Relaxed structures from a DFT study of Ni on Si's site at the C core of the basal 30° Shockley partial in SiC (P63mc)

They can include metastable forms and reference structures, such as a clean host or a free molecule. Learned potentials proposed many of the starting structures, and made any amorphous part.

The defect in the dipole's cell (C448NiSi447, net moment 2 μB), relaxed in r2SCAN:
896
Lattice="19.1785 -20.1684 -0.681 18.2296 20.1684 0.7312 0 0 12.3107" pbc="T T T"
Si 11.846 0.271 0.043
Si 20.815 -2.2 0.133
C 15.388 -0.33 0.084
C 17.272 -17.958 0.195
Si 20.839 -17.333 0.202
C 20.895 -5.353 0.242
Si 19.103 -4.729 0.228
C 19.049 -2.834 0.157
C 24.431 -2.799 0.185
Si 15.487 -2.219 0.19
Si 26.208 -2.137 0.197
C 15.555 -15.435 0.287
C 20.89 -15.442 0.254
Si 19.116 -14.809 0.263
C 19.143 -12.913 0.293
C 24.503 -12.922 0.318
Si 15.586 -12.288 0.325
Si 20.927 -12.29 0.294
C 15.593 -10.404 0.325
C 20.933 -10.398 0.304
Si 17.369 -9.772 0.303
Si 22.714 -9.761 0.326
C 17.361 -7.879 0.284
C 22.705 -7.86 0.319
Si 15.581 -7.261 0.298
Si 20.918 -7.244 0.284
C 15.559 -5.375 0.27
Si 13.778 -4.755 0.308
Si 24.472 -4.695 0.279
C 13.736 -2.861 0.271
Si 10.233 -2.314 0.327
C 13.807 -12.904 0.364
C 10.257 -10.392 0.426
C 26.289 -10.399 0.387
Si 12.036 -9.774 0.375
C 12.031 -7.892 0.354
Si 10.251 -7.285 0.414
Si 26.284 -7.209 0.394
C 10.244 -5.411 0.416
C 26.28 -5.298 0.36
Si 28.071 -9.765 0.453
C 28.067 -7.853 0.478
Si 8.472 -4.783 0.488
Si 29.895 -4.698 0.545
C 8.472 -2.899 0.521
C 31.673 -5.349 0.598
C 29.94 -2.8 0.605
Si 4.99 -2.219 0.647
Si 8.627 0.282 0.594
C 3.214 -2.853 0.666
Si 31.754 -2.191 0.691
C 5.038 -0.351 0.813
C 31.881 -0.297 0.838
Si 3.321 0.312 0.787
Si 35.422 0.32 0.84
Si 30.143 0.344 0.912
C 3.427 2.202 0.886
C 8.853 2.131 0.996
C 30.204 2.242 1.026
Si 7.062 2.818 0.964
Si 33.742 2.845 0.963
C 7.101 4.711 1.015
Si 5.309 5.343 0.973
Si 7.114 7.865 1.045
Si 28.481 2.971 1.143
Si 10.699 5.302 1.125
Si 32.019 5.374 1.07
C 10.691 7.216 1.127
C 28.492 4.827 1.163
Si 26.711 5.419 1.24
C 26.709 7.296 1.231
Si 12.473 7.856 1.207
Si 28.489 7.903 1.172
C 12.465 9.756 1.217
Si 24.926 10.396 1.226
C 24.928 12.277 1.22
Si 12.473 12.924 1.249
C 24.998 2.252 1.316
C 12.498 4.686 1.259
C 23.182 4.751 1.322
Si 16.077 5.35 1.327
Si 21.404 5.371 1.342
C 16.053 7.246 1.284
C 21.384 7.262 1.309
Si 17.828 7.875 1.304
Si 23.154 7.894 1.283
C 17.818 9.764 1.292
C 23.149 9.773 1.264
Si 14.249 10.391 1.262
Si 19.596 10.396 1.292
C 14.253 12.291 1.282
C 19.603 12.289 1.299
Si 17.827 12.913 1.308
Si 23.157 12.903 1.268
C 17.852 14.803 1.34
C 23.171 14.784 1.299
Si 16.081 15.438 1.339
Si 21.407 15.425 1.336
Si 25.072 0.352 1.437
C 14.339 2.19 1.421
C 19.705 2.215 1.427
Si 12.524 2.789 1.354
Si 17.917 2.836 1.426
Si 23.223 2.864 1.371
C 17.865 4.725 1.358
C 16.132 17.333 1.402
Si 17.922 17.962 1.419
C 23.341 -0.297 1.526
Si 19.804 0.32 1.534
C 18.003 19.858 1.499
C 18.055 -0.322 1.573
Si 14.445 0.299 1.595
C 19.932 -17.959 1.726
Si 18.168 -17.328 1.743
C 16.39 -2.846 1.729
C 21.728 -2.822 1.694
Si 18.147 -2.21 1.684
Si 23.499 -2.181 1.689
C 12.65 -0.35 1.686
C 18.217 -15.439 1.796
Si 16.448 -14.805 1.826
Si 21.795 -14.814 1.802
C 21.82 -12.915 1.832
Si 18.253 -12.29 1.836
C 18.26 -10.402 1.841
Si 20.039 -9.768 1.84
C 14.693 -7.88 1.846
C 20.03 -7.871 1.825
Si 18.247 -7.253 1.816
C 18.223 -5.364 1.779
C 23.58 -5.333 1.82
Si 16.439 -4.739 1.79
Si 21.78 -4.717 1.775
C 27.206 -2.72 1.817
Si 12.82 -2.233 1.801
C 16.472 -12.913 1.855
Si 12.925 -12.275 1.914
Si 23.607 -12.291 1.855
C 12.928 -10.398 1.905
C 23.61 -10.394 1.872
Si 14.702 -9.771 1.866
Si 25.394 -9.757 1.916
C 25.387 -7.845 1.922
Si 12.912 -7.266 1.881
Si 23.597 -7.229 1.862
C 12.89 -5.378 1.863
Si 11.109 -4.757 1.938
Si 27.191 -4.653 1.905
C 11.058 -2.829 1.94
Si 9.364 -9.775 1.973
C 9.361 -7.899 1.959
Si 7.588 -7.277 2.018
Si 28.966 -7.222 2.035
C 7.596 -5.401 2.039
C 28.975 -5.316 2.052
Si 5.835 -4.753 2.101
Si 7.656 -2.255 2.108
Si 29.052 -2.159 2.145
Si 32.582 -4.722 2.161
C 5.873 -2.86 2.159
C 32.633 -2.825 2.229
Si 2.346 -2.209 2.216
C 7.819 -0.361 2.188
Si 34.432 -2.201 2.268
C 2.408 -0.314 2.304
Si 0.662 0.319 2.322
Si 6.02 0.298 2.278
Si 27.636 0.549 2.348
C 34.522 -0.306 2.368
Si 32.764 0.329 2.404
Si 4.347 2.822 2.439
C 29.275 -0.293 2.456
C 6.13 2.184 2.458
C 32.847 2.22 2.498
C 4.397 4.716 2.494
Si 9.786 2.736 2.625
Si 31.094 2.861 2.567
C 9.795 4.653 2.63
C 31.127 4.75 2.615
Si 8.007 5.324 2.571
C 8.011 7.233 2.592
C 27.621 2.368 2.706
Si 29.372 5.418 2.694
C 29.378 7.295 2.703
Si 9.795 7.856 2.656
C 9.789 9.76 2.682
Si 11.571 10.396 2.747
Si 25.852 2.917 2.825
C 25.828 4.79 2.798
Si 13.396 5.331 2.8
Si 24.055 5.395 2.844
C 13.376 7.233 2.761
C 18.721 7.254 2.85
C 24.044 7.28 2.82
Si 15.155 7.866 2.811
Si 20.494 7.882 2.845
Si 25.818 7.902 2.776
C 15.144 9.759 2.807
C 20.486 9.768 2.829
C 25.816 9.775 2.757
Si 16.926 10.393 2.829
Si 22.262 10.399 2.808
C 11.57 12.303 2.773
C 16.931 12.29 2.842
C 22.266 12.286 2.809
Si 15.153 12.915 2.831
Si 20.494 12.912 2.838
C 11.609 2.139 2.897
C 22.355 2.229 2.93
Si 15.239 2.824 2.949
C 15.191 4.714 2.867
C 20.527 4.735 2.893
Si 18.746 5.36 2.889
C 15.178 14.808 2.863
C 20.515 14.798 2.87
Si 18.748 15.434 2.888
C 18.793 17.328 2.948
C 26.054 -0.247 2.99
Si 22.444 0.334 3.046
C 17.037 2.205 2.974
Si 20.576 2.846 2.952
C 15.399 -0.334 3.127
C 20.697 -0.312 3.092
Si 17.146 0.31 3.086
C 19.047 -2.834 3.238
Si 20.812 -2.199 3.213
C 17.271 -17.957 3.273
Si 20.838 -17.333 3.277
C 20.89 -15.442 3.331
Si 19.116 -14.809 3.34
C 15.56 -5.375 3.344
C 20.894 -5.353 3.321
Si 19.102 -4.729 3.307
C 13.737 -2.866 3.326
C 24.447 -2.787 3.262
Si 15.487 -2.222 3.254
Si 26.236 -2.117 3.281
Si 11.789 0.257 3.291
C 15.555 -15.434 3.364
C 13.808 -12.904 3.442
C 19.142 -12.913 3.37
C 24.501 -12.92 3.396
Si 15.586 -12.288 3.402
Si 20.927 -12.289 3.372
C 15.593 -10.404 3.4
C 20.932 -10.398 3.382
Si 17.369 -9.772 3.38
Si 22.714 -9.762 3.404
C 12.032 -7.892 3.431
C 17.361 -7.879 3.36
C 22.705 -7.861 3.397
Si 15.582 -7.261 3.375
Si 20.917 -7.244 3.363
C 26.282 -5.298 3.436
Si 13.78 -4.757 3.38
Si 24.478 -4.689 3.356
C 10.257 -10.39 3.503
C 26.288 -10.399 3.465
Si 12.037 -9.775 3.451
Si 28.071 -9.764 3.53
Si 10.252 -7.287 3.482
Si 26.285 -7.209 3.47
C 10.245 -5.415 3.487
C 28.067 -7.852 3.556
Si 8.473 -4.79 3.578
Si 29.894 -4.699 3.627
C 8.471 -2.915 3.635
Si 10.225 -2.315 3.589
C 31.672 -5.349 3.676
C 3.219 -2.845 3.737
C 29.936 -2.802 3.695
Si 4.998 -2.219 3.714
Si 31.749 -2.187 3.776
C 5.082 -0.324 3.799
Si 3.328 0.311 3.84
Si 8.593 0.267 3.833
C 31.862 -0.293 3.935
Si 35.423 0.321 3.92
Si 30.103 0.352 4.007
C 3.43 2.203 3.956
Si 7.038 2.809 4.032
Si 33.742 2.846 4.041
Si 5.302 5.346 4.049
C 8.815 2.143 4.087
C 30.206 2.24 4.111
C 7.086 4.701 4.083
Si 32.02 5.374 4.148
Si 7.112 7.866 4.124
C 10.217 -0.505 4.152
Si 28.476 2.927 4.23
C 28.487 4.802 4.245
Si 10.703 5.303 4.199
C 10.693 7.216 4.203
Si 28.488 7.906 4.25
C 12.505 4.691 4.331
Si 26.713 5.414 4.318
C 26.71 7.293 4.308
Si 12.475 7.855 4.285
C 12.466 9.756 4.295
C 23.15 9.774 4.341
Si 14.249 10.391 4.34
Si 24.926 10.398 4.302
C 24.928 12.28 4.296
Si 12.473 12.924 4.327
Si 23.157 12.906 4.342
C 24.998 2.261 4.39
Si 12.539 2.799 4.425
Si 23.224 2.865 4.446
C 17.864 4.724 4.436
C 23.182 4.752 4.399
Si 16.076 5.348 4.405
Si 21.405 5.371 4.419
C 16.052 7.245 4.362
C 21.384 7.263 4.386
Si 17.828 7.875 4.382
Si 23.154 7.894 4.36
C 17.818 9.764 4.37
Si 19.596 10.396 4.369
C 14.253 12.292 4.36
C 19.602 12.289 4.376
Si 17.827 12.914 4.386
C 17.852 14.803 4.418
C 23.172 14.789 4.37
Si 16.081 15.438 4.417
Si 21.409 15.43 4.41
Si 25.112 0.369 4.498
C 14.358 2.192 4.494
C 19.703 2.214 4.506
Si 17.915 2.834 4.504
C 16.133 17.333 4.479
Si 17.922 17.963 4.497
C 23.361 -0.289 4.587
Si 19.795 0.319 4.613
C 18.001 19.858 4.581
C 12.846 -0.365 4.745
C 18.038 -0.32 4.653
Si 14.535 0.298 4.659
C 19.937 -17.961 4.804
Si 18.171 -17.33 4.821
C 16.379 -2.842 4.808
C 21.732 -2.82 4.769
Si 18.14 -2.209 4.762
Si 23.504 -2.174 4.762
C 18.218 -15.44 4.874
Si 16.449 -14.806 4.904
Si 21.792 -14.811 4.88
C 16.472 -12.912 4.933
C 21.819 -12.913 4.909
Si 18.253 -12.29 4.914
Si 23.607 -12.292 4.933
C 18.26 -10.402 4.918
C 23.61 -10.395 4.95
Si 14.708 -9.777 4.944
Si 20.039 -9.768 4.918
C 14.705 -7.894 4.923
C 20.028 -7.872 4.903
Si 18.245 -7.253 4.894
Si 23.597 -7.229 4.938
C 12.926 -5.418 4.941
C 18.22 -5.364 4.857
C 23.581 -5.333 4.894
Si 16.434 -4.737 4.869
Si 21.783 -4.716 4.852
C 27.197 -2.73 4.898
Si 12.871 -2.26 4.876
Si 12.925 -12.275 4.991
C 12.929 -10.397 4.983
Si 25.394 -9.756 4.994
C 9.364 -7.892 5.037
C 25.388 -7.844 4.999
Si 12.929 -7.286 4.959
Si 11.152 -4.838 5.012
Si 27.188 -4.656 4.983
C 11.165 -3.008 5.012
Si 9.366 -9.772 5.051
Si 7.587 -7.28 5.097
Si 28.965 -7.223 5.113
C 7.589 -5.407 5.119
C 28.973 -5.32 5.131
Si 5.827 -4.758 5.178
Si 32.583 -4.723 5.238
C 5.842 -2.872 5.236
Si 7.599 -2.251 5.189
Si 29.023 -2.147 5.224
C 32.638 -2.827 5.305
Si 2.355 -2.21 5.294
Si 34.435 -2.201 5.345
C 7.616 -0.356 5.285
C 2.439 -0.314 5.377
C 34.529 -0.306 5.445
Si 0.677 0.317 5.399
Si 5.931 0.306 5.368
C 29.162 -0.262 5.517
Si 32.776 0.331 5.474
C 6.105 2.191 5.533
Si 4.336 2.832 5.518
C 32.851 2.221 5.576
Si 31.098 2.863 5.642
C 4.391 4.721 5.572
Si 8.005 5.315 5.642
Si 9.803 2.745 5.687
C 9.8 4.658 5.704
C 31.129 4.751 5.692
C 8.01 7.226 5.667
Si 9.794 7.853 5.733
C 27.592 2.372 5.779
Si 29.373 5.42 5.764
C 13.375 7.231 5.84
C 29.379 7.296 5.777
C 9.788 9.759 5.759
C 25.817 9.777 5.833
Si 11.57 10.395 5.824
C 10.245 -0.514 5.889
Si 25.838 2.928 5.9
C 15.191 4.713 5.948
C 25.822 4.797 5.877
Si 13.395 5.328 5.881
Si 24.052 5.399 5.922
C 18.721 7.254 5.927
C 24.043 7.282 5.897
Si 15.155 7.866 5.889
Si 20.494 7.882 5.923
Si 25.818 7.902 5.853
C 15.144 9.759 5.885
C 20.486 9.768 5.906
Si 16.926 10.393 5.906
Si 22.262 10.399 5.885
C 11.57 12.302 5.851
C 16.931 12.289 5.92
C 22.268 12.288 5.885
Si 15.153 12.915 5.909
Si 20.495 12.913 5.915
C 15.179 14.807 5.941
C 20.517 14.8 5.946
C 25.947 -0.285 6.047
C 11.64 2.157 5.954
C 22.359 2.229 6.007
Si 15.236 2.824 6.029
Si 20.578 2.846 6.029
C 20.528 4.734 5.97
Si 18.746 5.359 5.967
Si 18.75 15.435 5.965
C 18.798 17.33 6.024
Si 22.455 0.335 6.114
Si 27.59 0.553 6.142
C 17.035 2.206 6.056
C 15.393 -0.33 6.24
C 20.705 -0.312 6.165
Si 11.868 0.267 6.196
Si 17.143 0.311 6.185
C 19.049 -2.833 6.313
C 24.431 -2.799 6.341
Si 15.488 -2.219 6.346
Si 20.815 -2.199 6.288
C 17.274 -17.958 6.352
Si 20.84 -17.335 6.357
C 15.555 -15.435 6.443
C 20.891 -15.444 6.409
Si 19.117 -14.81 6.418
C 19.143 -12.914 6.448
Si 20.927 -12.29 6.45
C 17.361 -7.879 6.44
Si 20.917 -7.244 6.44
C 15.56 -5.375 6.425
C 20.895 -5.353 6.398
Si 19.103 -4.729 6.384
Si 24.472 -4.695 6.434
C 13.739 -2.862 6.427
Si 26.208 -2.137 6.353
C 13.807 -12.904 6.52
C 24.503 -12.926 6.474
Si 15.586 -12.289 6.481
C 15.593 -10.404 6.481
C 20.933 -10.398 6.46
C 26.288 -10.4 6.542
Si 12.037 -9.775 6.53
Si 17.369 -9.773 6.458
Si 22.714 -9.762 6.481
C 12.033 -7.893 6.509
C 22.705 -7.86 6.474
Si 15.581 -7.261 6.453
Si 26.284 -7.209 6.549
C 26.28 -5.298 6.515
Si 13.78 -4.756 6.463
Si 10.248 -2.318 6.483
C 10.258 -10.392 6.581
Si 28.071 -9.765 6.608
C 28.066 -7.853 6.634
Si 10.252 -7.287 6.569
C 10.248 -5.415 6.571
Si 8.478 -4.788 6.644
Si 29.895 -4.698 6.7
C 8.486 -2.909 6.679
Si 8.671 0.25 6.731
C 31.673 -5.349 6.753
C 3.22 -2.849 6.82
C 29.94 -2.8 6.76
Si 4.999 -2.226 6.8
Si 31.754 -2.191 6.847
C 5.078 -0.331 6.899
Si 3.332 0.309 6.939
C 31.881 -0.297 6.994
Si 35.425 0.32 6.998
C 3.431 2.2 7.038
Si 30.143 0.344 7.067
C 8.852 2.117 7.143
Si 7.054 2.789 7.101
Si 33.743 2.845 7.119
Si 5.306 5.338 7.126
C 30.204 2.242 7.182
C 7.094 4.687 7.157
Si 32.02 5.374 7.226
Si 7.113 7.864 7.199
Si 28.481 2.971 7.298
C 28.492 4.827 7.319
Si 10.701 5.303 7.278
C 10.692 7.216 7.281
Si 28.489 7.903 7.327
C 12.5 4.686 7.414
Si 26.711 5.419 7.395
C 16.053 7.246 7.439
C 26.709 7.296 7.386
Si 12.474 7.856 7.362
Si 23.154 7.894 7.438
C 12.465 9.756 7.372
C 17.818 9.764 7.447
C 23.15 9.773 7.419
Si 14.249 10.391 7.417
Si 19.597 10.396 7.446
Si 24.926 10.396 7.38
C 14.253 12.291 7.438
C 24.928 12.277 7.374
Si 12.473 12.924 7.404
Si 23.157 12.903 7.421
C 23.172 14.784 7.449
C 24.998 2.252 7.471
Si 12.527 2.789 7.507
Si 23.223 2.864 7.527
C 17.865 4.725 7.513
C 23.182 4.751 7.477
Si 16.078 5.35 7.483
Si 21.404 5.371 7.497
C 21.384 7.262 7.464
Si 17.828 7.875 7.459
C 19.603 12.289 7.453
Si 17.827 12.914 7.463
C 17.852 14.803 7.494
Si 16.081 15.438 7.495
Si 21.409 15.427 7.49
Si 25.072 0.352 7.592
C 14.341 2.19 7.576
C 19.705 2.215 7.583
Si 17.917 2.836 7.582
C 16.133 17.334 7.557
Si 17.924 17.962 7.574
C 18.055 -0.322 7.73
C 23.341 -0.297 7.681
Si 19.804 0.32 7.69
C 18.009 19.858 7.658
C 21.728 -2.822 7.85
Si 18.147 -2.21 7.84
Si 23.499 -2.181 7.844
C 12.66 -0.351 7.844
Si 14.45 0.299 7.753
C 19.94 -17.962 7.883
Si 18.173 -17.331 7.899
C 18.223 -5.364 7.935
Si 16.439 -4.739 7.946
Si 21.78 -4.717 7.931
C 16.39 -2.846 7.885
C 18.22 -15.441 7.952
Si 16.45 -14.807 7.981
Si 21.798 -14.818 7.958
C 16.473 -12.914 8.011
C 21.821 -12.918 7.987
Si 18.254 -12.291 7.992
Si 23.608 -12.293 8.01
C 18.261 -10.402 7.996
C 23.61 -10.395 8.027
Si 14.703 -9.772 8.022
Si 20.039 -9.768 7.995
C 14.694 -7.881 8.001
C 20.03 -7.872 7.981
Si 12.912 -7.266 8.036
Si 18.247 -7.253 7.972
Si 23.597 -7.229 8.018
C 12.892 -5.379 8.019
C 23.58 -5.333 7.975
C 27.206 -2.72 7.972
Si 12.825 -2.234 7.958
Si 12.925 -12.276 8.069
C 12.928 -10.398 8.061
Si 9.365 -9.777 8.128
Si 25.394 -9.758 8.071
C 9.363 -7.901 8.114
C 25.387 -7.846 8.077
Si 11.111 -4.759 8.094
Si 27.191 -4.653 8.06
C 11.063 -2.832 8.098
Si 7.59 -7.282 8.173
Si 28.966 -7.222 8.191
C 7.599 -5.408 8.193
C 28.975 -5.316 8.208
Si 5.839 -4.763 8.251
Si 32.582 -4.722 8.316
C 5.88 -2.876 8.304
Si 7.663 -2.264 8.258
Si 29.052 -2.159 8.301
C 7.834 -0.37 8.325
C 32.633 -2.825 8.384
Si 2.351 -2.215 8.372
Si 34.433 -2.201 8.423
Si 6.041 0.281 8.428
C 2.434 -0.319 8.46
C 34.523 -0.306 8.524
Si 0.676 0.316 8.481
Si 27.635 0.549 8.503
C 29.274 -0.293 8.611
Si 32.764 0.329 8.56
C 6.135 2.17 8.611
Si 4.354 2.814 8.595
C 4.4 4.71 8.65
C 32.848 2.219 8.653
Si 31.095 2.861 8.723
Si 8.005 5.316 8.717
C 8.011 7.228 8.742
Si 9.788 2.738 8.77
C 9.796 4.653 8.78
C 31.127 4.75 8.771
Si 29.372 5.418 8.85
Si 9.794 7.854 8.81
C 9.788 9.759 8.836
C 27.62 2.368 8.861
C 13.376 7.232 8.917
C 29.378 7.295 8.858
Si 25.818 7.901 8.931
C 25.816 9.775 8.912
Si 11.57 10.395 8.902
C 11.57 12.302 8.928
C 11.61 2.139 9.049
Si 25.852 2.917 8.98
C 15.191 4.714 9.023
C 20.527 4.735 9.048
C 25.828 4.79 8.953
Si 13.396 5.331 8.955
Si 18.745 5.36 9.045
Si 24.055 5.395 9
C 18.721 7.254 9.005
C 24.044 7.28 8.975
Si 15.155 7.866 8.966
Si 20.494 7.882 9.001
C 15.144 9.759 8.962
C 20.486 9.767 8.984
Si 16.926 10.393 8.984
Si 22.262 10.399 8.963
C 16.932 12.29 8.997
C 22.267 12.286 8.963
Si 15.153 12.915 8.986
Si 20.494 12.91 8.992
C 15.178 14.808 9.018
C 20.515 14.795 9.022
Si 18.749 15.433 9.043
C 26.054 -0.247 9.145
C 17.036 2.205 9.13
C 22.355 2.229 9.085
Si 15.238 2.824 9.105
Si 20.576 2.846 9.107
C 18.796 17.327 9.102
C 20.697 -0.312 9.248
Si 17.145 0.31 9.244
Si 22.444 0.334 9.201
C 15.396 -0.334 9.287
C 17.274 -17.958 9.428
Si 20.849 -17.34 9.435
C 19.047 -2.834 9.393
C 24.447 -2.787 9.417
Si 15.488 -2.222 9.412
Si 20.812 -2.199 9.368
Si 26.236 -2.117 9.436
Si 11.789 0.258 9.44
C 15.556 -15.435 9.52
C 20.895 -15.448 9.487
Si 19.119 -14.813 9.496
C 19.144 -12.916 9.526
Si 20.928 -12.291 9.527
C 20.933 -10.399 9.537
Si 17.37 -9.772 9.535
C 17.361 -7.879 9.516
Si 15.582 -7.261 9.53
Si 20.917 -7.244 9.518
C 15.56 -5.375 9.5
C 20.894 -5.353 9.477
Si 13.78 -4.757 9.537
Si 19.103 -4.729 9.463
Si 24.478 -4.689 9.511
C 13.738 -2.865 9.485
C 13.808 -12.904 9.597
C 24.502 -12.922 9.551
Si 15.587 -12.289 9.557
C 15.593 -10.404 9.555
C 26.288 -10.4 9.619
Si 12.037 -9.775 9.606
Si 22.714 -9.763 9.559
C 12.032 -7.893 9.587
C 22.705 -7.862 9.552
Si 10.252 -7.288 9.638
Si 26.285 -7.209 9.625
C 10.245 -5.415 9.643
C 26.282 -5.298 9.591
C 10.257 -10.391 9.659
Si 28.071 -9.765 9.685
C 28.067 -7.853 9.711
Si 8.472 -4.795 9.733
Si 10.221 -2.317 9.742
C 31.672 -5.349 9.831
Si 29.894 -4.699 9.782
C 8.467 -2.92 9.79
C 3.215 -2.86 9.892
C 29.936 -2.802 9.85
Si 4.999 -2.254 9.857
Si 31.749 -2.187 9.931
C 5.099 -0.391 9.893
Si 3.356 0.301 10.015
Si 8.594 0.285 9.953
C 31.861 -0.293 10.09
Si 35.426 0.32 10.074
C 3.447 2.192 10.118
Si 30.103 0.352 10.162
C 8.824 2.149 10.234
Si 7.049 2.805 10.188
Si 33.743 2.845 10.196
C 7.091 4.706 10.232
Si 5.306 5.342 10.204
C 10.205 -0.506 10.292
C 30.206 2.24 10.266
Si 32.021 5.374 10.303
Si 7.113 7.864 10.276
Si 28.475 2.927 10.385
C 28.487 4.802 10.4
Si 10.701 5.303 10.353
C 10.692 7.216 10.357
Si 12.474 7.855 10.44
Si 28.488 7.905 10.405
C 24.998 2.261 10.545
C 12.503 4.691 10.485
Si 26.713 5.414 10.474
C 16.052 7.245 10.517
C 21.384 7.263 10.542
C 26.71 7.293 10.464
Si 17.828 7.875 10.537
Si 23.154 7.894 10.516
C 12.465 9.755 10.45
C 17.818 9.763 10.525
C 23.15 9.773 10.497
Si 14.249 10.391 10.495
Si 19.596 10.396 10.524
Si 24.927 10.396 10.458
C 14.253 12.291 10.515
C 19.603 12.289 10.531
C 24.929 12.277 10.451
Si 12.473 12.924 10.482
Si 17.828 12.913 10.541
Si 23.158 12.903 10.497
C 23.173 14.784 10.523
C 14.355 2.192 10.649
Si 12.537 2.799 10.579
Si 23.224 2.865 10.602
C 17.864 4.724 10.592
C 23.182 4.752 10.554
Si 16.076 5.348 10.561
Si 21.405 5.371 10.574
C 17.852 14.802 10.572
Si 16.082 15.437 10.572
Si 21.406 15.42 10.566
C 16.134 17.332 10.634
C 23.362 -0.289 10.742
Si 25.112 0.369 10.653
C 19.702 2.214 10.662
Si 17.914 2.834 10.66
Si 17.924 17.961 10.652
C 18.006 19.857 10.734
C 18.038 -0.32 10.809
Si 14.526 0.298 10.817
Si 19.794 0.319 10.769
C 21.732 -2.82 10.925
Si 18.14 -2.209 10.918
Si 23.504 -2.174 10.917
C 12.83 -0.365 10.905
C 19.94 -17.963 10.959
Si 18.172 -17.332 10.976
C 18.219 -15.441 11.029
Si 21.795 -14.815 11.036
Si 18.245 -7.253 11.05
C 18.22 -5.364 11.013
C 23.582 -5.334 11.05
Si 16.434 -4.737 11.025
Si 21.783 -4.716 11.007
C 16.379 -2.842 10.964
Si 12.866 -2.26 11.032
Si 16.449 -14.806 11.059
C 16.472 -12.913 11.089
C 21.82 -12.915 11.065
Si 12.925 -12.275 11.146
Si 18.254 -12.291 11.069
Si 23.608 -12.292 11.088
C 12.929 -10.396 11.139
C 18.26 -10.402 11.074
C 23.611 -10.395 11.105
Si 14.707 -9.777 11.099
Si 20.039 -9.768 11.073
Si 25.394 -9.757 11.149
C 14.704 -7.893 11.079
C 20.029 -7.872 11.058
Si 12.928 -7.285 11.114
Si 23.597 -7.229 11.094
C 12.924 -5.417 11.097
Si 27.188 -4.657 11.138
C 27.197 -2.73 11.053
Si 9.366 -9.772 11.206
C 9.364 -7.892 11.193
C 25.388 -7.845 11.154
Si 11.149 -4.835 11.169
C 11.159 -3.004 11.169
Si 7.587 -7.282 11.253
Si 28.965 -7.223 11.268
C 7.587 -5.41 11.274
C 28.973 -5.32 11.286
Si 5.824 -4.767 11.336
Si 7.578 -2.256 11.334
Si 32.583 -4.723 11.393
C 5.832 -2.883 11.394
Si 2.355 -2.216 11.45
Si 29.023 -2.147 11.379
C 7.617 -0.341 11.401
C 32.638 -2.828 11.46
Si 34.435 -2.201 11.5
C 2.44 -0.321 11.533
Ni 5.888 0.34 11.526
C 34.529 -0.307 11.598
Si 0.679 0.314 11.553
Si 32.776 0.331 11.628
C 29.162 -0.262 11.672
C 32.851 2.22 11.73
C 6.153 2.27 11.722
Si 4.351 2.817 11.684
C 4.397 4.719 11.729
Si 9.802 2.749 11.842
Si 31.098 2.863 11.797
C 31.129 4.751 11.847
Si 8.005 5.319 11.798
C 8.01 7.229 11.822
C 27.592 2.372 11.934
C 9.799 4.659 11.86
Si 29.373 5.42 11.919
C 29.379 7.296 11.932
Si 9.794 7.854 11.888
C 9.788 9.759 11.914
C 10.206 -0.509 12.035
C 25.822 4.797 12.032
Si 13.394 5.328 12.036
C 13.374 7.23 11.995
Si 15.154 7.866 12.044
Si 25.818 7.902 12.008
C 15.144 9.759 12.04
C 25.816 9.777 11.989
Si 11.57 10.395 11.98
Si 22.262 10.399 12.041
C 11.57 12.302 12.006
C 22.268 12.287 12.041
C 11.635 2.159 12.11
Si 25.838 2.928 12.055
C 15.189 4.713 12.103
C 20.528 4.734 12.125
Si 18.746 5.359 12.122
Si 24.052 5.399 12.077
C 18.721 7.254 12.083
C 24.043 7.282 12.053
Si 20.494 7.882 12.078
C 20.486 9.768 12.062
Si 16.926 10.393 12.062
C 16.932 12.289 12.075
Si 15.153 12.915 12.064
Si 20.495 12.91 12.071
C 15.179 14.806 12.096
C 20.516 14.795 12.102
Si 18.75 15.433 12.121
C 25.947 -0.285 12.202
C 17.033 2.206 12.212
C 22.359 2.229 12.162
Si 15.234 2.823 12.185
Si 20.578 2.846 12.184
C 18.798 17.328 12.18
C 20.705 -0.312 12.32
Si 17.141 0.311 12.34
Si 22.456 0.335 12.269
Si 27.59 0.553 12.298
